Relaxed structures from a DFT study of the aqueous cleavage of the Si-O bond of SiF3-OSi(OSiH3)3 (a cluster model of SiO2) by acid hydrolysis with H3O⁺; 3 further explicit waters

They can include metastable forms and fragments. Learned potentials proposed many of the starting structures.

The reactants' complex (3 F, 18 H, 8 O and 5 Si atoms, charge +1, singlet), relaxed in B3LYP-D4 in a continuum of water:
34
pbc="F F F"
F -1.745 -3.165 -0.134
Si -0.437 -2.74 0.645
F -0.67 -2.909 2.201
F 0.641 -3.847 0.27
O 0.113 -1.318 0.236
Si 1.001 0.035 0.07
O 0.339 1.221 0.959
Si 0.291 1.761 2.538
O 2.508 -0.239 0.547
Si 3.713 -1.206 1.136
O 0.932 0.447 -1.493
Si 1.59 1.53 -2.579
O -1.607 2.473 -0.805
O -2.831 0.224 -0.988
O -2.611 -0.908 1.329
O -1.314 -1.064 -2.614
H 1.553 1.393 3.216
H -0.864 1.123 3.21
H 0.118 3.228 2.489
H 4.44 -0.449 2.178
H 4.624 -1.559 0.024
H 3.107 -2.429 1.712
H 0.677 1.574 -3.739
H 1.696 2.857 -1.934
H 2.929 1.045 -2.984
H -0.901 2.271 -0.161
H -2.123 3.192 -0.407
H -2.403 -0.284 2.043
H -2.766 -0.219 -0.072
H -2.391 1.148 -0.912
H -0.445 -0.672 -2.404
H -3.419 -1.362 1.618
H -2.265 -0.318 -1.651
H -1.481 -0.832 -3.541

The products' complex (3 F, 18 H, 8 O and 5 Si atoms, charge +1, singlet), relaxed in B3LYP-D4 in a continuum of water:
34
pbc="F F F"
F 0.644 -0.148 2.939
Si 1.555 1.07 2.494
F 2.906 0.487 1.905
F 1.955 1.817 3.837
O -1.249 0.509 -0.917
Si -0.652 -0.952 -0.455
O 0.95 -0.838 -0.225
Si 2.443 -1.25 -0.802
O -0.949 -1.967 -1.674
Si -1.319 -3.47 -2.244
O -1.358 -1.443 0.902
Si -2.238 -1.446 2.291
O 1.89 2.768 -1.047
O -1.669 2.328 1.033
O 0.875 2.04 1.437
O 0.069 2.019 -2.542
H 2.287 -2.041 -2.046
H 3.148 -2.056 0.22
H 3.203 -0.013 -1.09
H -2.322 -4.106 -1.357
H -1.871 -3.315 -3.609
H -0.091 -4.297 -2.285
H -3.551 -2.074 2.015
H -1.515 -2.23 3.316
H -2.442 -0.055 2.758
H 0.897 2.338 -1.926
H -0.121 2.192 1.346
H 2.701 2.252 -1.192
H -1.95 3.217 0.761
H -2.252 2.074 1.769
H -1.493 1.165 -0.212
H 1.589 2.532 -0.139
H -0.49 1.388 -1.967
H 0.418 1.507 -3.294

An intermediate (3 F, 18 H, 8 O and 5 Si atoms, charge +1, singlet), relaxed in B3LYP-D4 in a continuum of water:
34
pbc="F F F"
F -1.16 1.515 2.473
Si -0.503 2.225 1.162
F -0.362 3.829 1.222
F -1.952 2.287 0.368
O 0.259 1.297 0.065
Si 0.093 0.1 -1.009
O 0.284 0.649 -2.507
Si 0.436 1.925 -3.548
O 1.223 -1.011 -0.65
Si 1.827 -2.445 -1.25
O -1.372 -0.602 -0.858
Si -2.914 -0.348 -1.453
O -1.337 -2.452 1.291
O 2.068 -0.291 2.014
O 1.164 2.204 2.096
O -0.173 -1.108 3.035
H 1.73 1.797 -4.255
H 0.393 3.19 -2.779
H -0.682 1.873 -4.515
H 0.719 -3.417 -1.385
H 2.455 -2.195 -2.567
H 2.827 -2.921 -0.272
H -3.28 -1.526 -2.27
H -3.831 -0.219 -0.302
H -2.92 0.877 -2.282
H -0.855 -3.263 1.06
H -0.656 -1.701 2.292
H -1.353 -1.908 0.475
H 2.047 -0.57 1.075
H 2.926 -0.567 2.375
H 1.206 2.599 2.985
H 1.608 1.304 2.133
H 0.751 -0.863 2.684
H -0.667 -0.265 3.097

An intermediate (3 F, 18 H, 8 O and 5 Si atoms, charge +1, singlet), relaxed in B3LYP-D4 in a continuum of water:
34
pbc="F F F"
F 2.026 -1.876 -1.011
Si 1.755 -1.424 0.644
F 1.494 -1.096 2.282
F 3.319 -1.756 0.938
O 1.373 0.107 0.163
Si 0.307 1.26 0.549
O -1.196 0.595 0.514
Si -2.375 0.249 1.644
O 0.562 1.881 2.014
Si 1.4 1.856 3.437
O 0.385 2.43 -0.555
Si -0.131 3.087 -1.976
O -1.511 -0.709 -1.918
O 0.814 -0.773 -2.946
O -1.091 -3.137 -1.104
O 0.583 -2.636 0.687
H -3.439 -0.481 0.923
H -2.899 1.512 2.213
H -1.796 -0.592 2.715
H 0.747 0.928 4.386
H 2.805 1.458 3.199
H 1.359 3.232 3.985
H 0.507 2.366 -3.104
H 0.271 4.51 -1.992
H -1.604 2.966 -2.076
H -1.527 -0.172 -1.091
H -0.15 -0.649 -2.597
H -2.286 -0.454 -2.446
H 1.351 -1.176 -2.189
H 1.189 0.102 -3.16
H -0.356 -2.969 -0.372
H -0.697 -3.661 -1.827
H -1.345 -2.226 -1.48
H 0.155 -2.754 1.55

An intermediate (3 F, 18 H, 8 O and 5 Si atoms, charge +1, singlet), relaxed in B3LYP-D4 in a continuum of water:
34
pbc="F F F"
F -0.923 -2.866 1.383
Si 0.42 -2.394 0.613
F 1.186 -3.835 0.916
F 1.548 -1.563 1.445
O -0.405 -0.772 0.326
Si 0.167 0.767 0.63
O 0.269 1.022 2.212
Si 0.696 0.533 3.734
O -0.942 1.765 -0.007
Si -2.102 2.842 0.528
O 1.566 0.967 -0.128
Si 3.188 0.676 -0.26
O -1.501 0.735 -2.656
O -2.604 -0.871 -0.73
O 0.39 -0.916 -2.994
O 0.523 -2.554 -1.038
H 2.169 0.418 3.823
H 0.206 1.564 4.675
H 0.06 -0.771 4.028
H -1.434 4.028 1.107
H -2.95 2.181 1.544
H -2.899 3.216 -0.659
H 3.764 1.759 -1.086
H 3.805 0.672 1.086
H 3.391 -0.632 -0.923
H -0.365 -0.214 -2.872
H -1.793 1.229 -3.439
H -1.267 1.395 -1.974
H -2.866 -1.777 -0.964
H -2.47 -0.39 -1.58
H 0.431 -1.54 -2.179
H 1.242 -0.446 -3.062
H -1.415 -0.847 -0.143
H 0.916 -3.383 -1.358
